Relaxed structures: F-43m ZnTe(110) on Pm-3m BaSnO3(100)

2 cells of ZnTe(110) on 3 of BaSnO3(100), with [1-10] along [010]; the film is strained by +1.6% and −4.2% in the plane and +0.4% along its normal. The learned potential PET-MAD placed the film on the substrate, for up to three pairs of terminations. DFT then relaxed up to 6 Å on each side of the interface, with the rest of the substrate held and the rest of the film rigid, and the same atoms of each slab alone.

The interface (15 Ba, 45 O, 15 Sn, 18 Te and 18 Zn atoms), relaxed in r2SCAN+rVV10:
111
Lattice="4.1233 0 0 0 12.3698 0 0 0 51.84" pbc="T T F"
O 2.059 2.06 6.801
O 2.059 6.183 6.801
O 2.059 10.307 6.801
Ba 0.001 -0.001 6.925
Ba 0.001 4.122 6.925
Ba 0.001 8.245 6.925
Sn 2.061 2.059 8.84
Sn 2.061 6.183 8.84
Sn 2.061 10.306 8.84
O 0 2.06 8.861
O 2.062 4.122 8.861
O 0 6.183 8.861
O 2.062 8.245 8.861
O 0 10.306 8.861
O 2.062 12.368 8.861
O 2.061 2.062 10.91
Ba 4.121 4.12 10.939
O 2.061 6.185 10.91
Ba 4.121 8.244 10.939
O 2.061 10.309 10.91
Ba 4.121 12.367 10.939
O 2.062 0 12.974
O 0 2.062 12.974
Sn 2.062 2.062 12.974
O 2.062 4.123 12.974
O 0 6.185 12.974
Sn 2.062 6.185 12.974
O 2.062 8.246 12.974
O 0 10.308 12.974
Sn 2.062 10.308 12.974
Ba 0 0 15.035
O 2.062 2.062 15.035
Ba 0 4.123 15.035
O 2.062 6.185 15.035
Ba 0 8.246 15.035
O 2.062 10.308 15.035
O 2.062 0 17.097
O 0 2.062 17.097
Sn 2.062 2.062 17.097
O 2.062 4.123 17.097
O 0 6.185 17.097
Sn 2.062 6.185 17.097
O 2.062 8.246 17.097
O 0 10.308 17.097
Sn 2.062 10.308 17.097
Ba 0 0 19.159
O 2.062 2.062 19.159
Ba 0 4.123 19.159
O 2.062 6.185 19.159
Ba 0 8.246 19.159
O 2.062 10.308 19.159
O 2.062 0.009 21.181
O 0 2.073 21.247
Sn 2.062 2.058 21.237
O 2.062 4.106 21.211
O 0 6.179 21.222
Sn 2.062 6.177 21.209
O 2.062 8.257 21.215
O 0 10.301 21.217
Sn 2.062 10.321 21.225
Ba 0 0.006 23.233
O 2.062 6.119 23.248
Ba 0 8.278 23.208
O 2.062 1.978 23.35
Ba 0 4.071 23.27
O 2.062 10.471 23.305
O 2.062 8.233 24.856
O 2.062 4.179 25.107
Sn 2.062 6.21 25.288
O 0.001 1.684 25.36
Sn 2.062 10.214 25.393
O 0.001 10.58 25.414
Sn 2.062 2.159 25.474
O 0.001 6.355 25.772
O 2.062 12.265 25.902
Zn 0 12.352 26.589
Zn 0.001 7.27 27.558
Te 2.063 8.826 27.89
Te 2.062 2.241 28.218
Te 0.002 11.903 29.48
Te 0.002 5.804 29.738
Zn 2.064 4.247 29.772
Zn 2.063 10.439 29.968
Zn 0.002 1.048 31.767
Te 2.064 2.664 31.912
Zn 0.002 7.276 31.897
Te 2.064 8.844 31.985
Zn 2.064 4.192 34.051
Te 0.002 5.787 34.051
Zn 2.064 10.377 34.051
Te 0.002 11.972 34.051
Zn 0.003 1.1 36.211
Te 2.064 2.694 36.211
Zn 0.003 7.285 36.211
Te 2.064 8.879 36.211
Zn 2.064 4.192 38.37
Te 0.002 5.787 38.371
Zn 2.064 10.377 38.37
Te 0.002 11.972 38.371
Zn 0.001 1.117 40.498
Zn 0.001 7.302 40.498
Te 2.061 2.72 40.553
Te 2.061 8.905 40.553
Te 4.122 5.783 42.649
Te 4.122 11.968 42.649
Zn 2.061 4.173 42.777
Zn 2.061 10.358 42.777
Zn 4.115 1.584 44.278
Zn 4.115 7.769 44.278
Te 2.054 2.865 45.049
Te 2.054 9.05 45.049

The strained slab of F-43m ZnTe(110) alone (18 Te and 18 Zn atoms), relaxed in r2SCAN+rVV10:
36
Lattice="4.1233 0 0 0 12.3698 0 0 0 30.72" pbc="T T F"
Te 2.055 2.861 6.526
Te 2.058 9.039 6.525
Zn 4.118 1.577 7.289
Zn 4.117 7.757 7.292
Zn 2.063 4.167 8.798
Zn 2.063 10.352 8.794
Te 0 5.777 8.926
Te 0 11.964 8.919
Te 2.064 2.713 11.021
Te 2.065 8.9 11.021
Zn 0.003 1.111 11.07
Zn 0.004 7.298 11.071
Zn 2.067 4.191 13.197
Te 0.004 5.786 13.198
Zn 2.067 10.376 13.197
Te 0.004 11.971 13.198
Zn 0.005 1.099 15.357
Te 2.066 2.693 15.357
Zn 0.005 7.284 15.357
Te 2.066 8.878 15.357
Zn 2.067 4.191 17.517
Te 0.004 5.786 17.517
Zn 2.067 10.376 17.517
Te 0.004 11.971 17.517
Zn 0.003 1.116 19.644
Zn 0.003 7.301 19.644
Te 2.063 2.72 19.699
Te 2.063 8.905 19.699
Te 0 5.782 21.795
Te 0 11.967 21.795
Zn 2.063 4.172 21.924
Zn 2.063 10.357 21.924
Zn 4.117 1.583 23.425
Zn 4.117 7.768 23.425
Te 2.056 2.864 24.195
Te 2.056 9.049 24.195

The interface (15 Ba, 45 O, 15 Sn, 18 Te and 18 Zn atoms), relaxed in r2SCAN+rVV10:
111
Lattice="4.1233 0 0 0 12.3698 0 0 0 53.76" pbc="T T F"
Sn 2.06 2.06 7.171
O 4.122 2.059 7.153
O 2.064 4.122 7.152
Sn 2.06 6.184 7.171
O 4.122 6.182 7.153
O 2.064 8.245 7.152
Sn 2.06 10.307 7.171
O 4.122 10.306 7.153
O 2.064 12.368 7.152
Ba 4.122 4.12 9.144
Ba 4.122 8.243 9.144
Ba 4.122 12.366 9.144
O 2.062 2.061 9.197
O 2.062 6.184 9.197
O 2.062 10.307 9.197
O 0.001 2.061 11.253
Sn 2.062 2.06 11.259
O 2.064 4.122 11.254
O 0.001 6.185 11.253
Sn 2.062 6.183 11.259
O 2.064 8.245 11.254
O 0.001 10.308 11.253
Sn 2.062 10.306 11.259
O 2.064 12.368 11.254
Ba 0 0 13.314
O 2.062 2.062 13.314
Ba 0 4.123 13.314
O 2.062 6.185 13.314
Ba 0 8.246 13.314
O 2.062 10.308 13.314
O 2.062 0 15.375
O 0 2.062 15.375
Sn 2.062 2.062 15.375
O 2.062 4.123 15.375
O 0 6.185 15.375
Sn 2.062 6.185 15.375
O 2.062 8.246 15.375
O 0 10.308 15.375
Sn 2.062 10.308 15.375
Ba 0 0 17.437
O 2.062 2.062 17.437
Ba 0 4.123 17.437
O 2.062 6.185 17.437
Ba 0 8.246 17.437
O 2.062 10.308 17.437
O 2.062 0 19.499
O 0 2.062 19.499
Sn 2.062 2.062 19.499
O 2.062 4.123 19.499
O 0 6.185 19.499
Sn 2.062 6.185 19.499
O 2.062 8.246 19.499
O 0 10.308 19.499
Sn 2.062 10.308 19.499
Ba 0 4.128 21.534
Ba 0 8.247 21.543
Ba 0 12.363 21.535
O 2.062 2.057 21.552
O 2.062 6.191 21.558
O 2.062 10.304 21.562
O 0 2.063 23.585
Sn 2.061 2.065 23.622
O 2.062 4.125 23.587
O 0 6.186 23.607
Sn 2.062 6.185 23.638
O 2.062 8.244 23.619
O 0 10.302 23.612
Sn 2.062 10.301 23.647
O 2.061 12.366 23.602
Ba 4.121 0.017 25.507
Ba 4.122 4.107 25.526
Ba 0 8.234 25.568
O 2.062 2.082 25.657
O 2.062 6.173 25.675
O 2.062 10.296 25.692
Te 0.019 5.844 28.901
Te 0.022 11.945 29.041
Zn 2.081 4.536 29.64
Zn 2.083 10.6 29.637
Zn 0.02 0.957 31.245
Zn 0.019 7.077 31.216
Te 2.082 2.571 31.307
Te 2.081 8.686 31.342
Te 0.021 5.649 33.446
Te 0.021 11.846 33.443
Zn 2.083 4.053 33.479
Zn 2.082 10.241 33.474
Zn 0.022 0.955 35.619
Te 2.083 2.549 35.62
Zn 0.022 7.14 35.619
Te 2.083 8.734 35.62
Zn 2.083 4.047 37.779
Te 0.021 5.642 37.779
Zn 2.083 10.232 37.779
Te 0.021 11.827 37.779
Zn 0.022 0.955 39.938
Te 2.083 2.549 39.939
Zn 0.022 7.14 39.938
Te 2.083 8.734 39.939
Zn 2.082 4.064 42.066
Te 0.019 5.668 42.121
Zn 2.082 10.249 42.066
Te 0.019 11.853 42.121
Te 2.079 2.546 44.217
Te 2.079 8.731 44.217
Zn 0.019 0.936 44.345
Zn 0.019 7.121 44.345
Zn 2.072 4.532 45.846
Zn 2.072 10.717 45.846
Te 0.012 5.812 46.617
Te 0.012 11.997 46.617
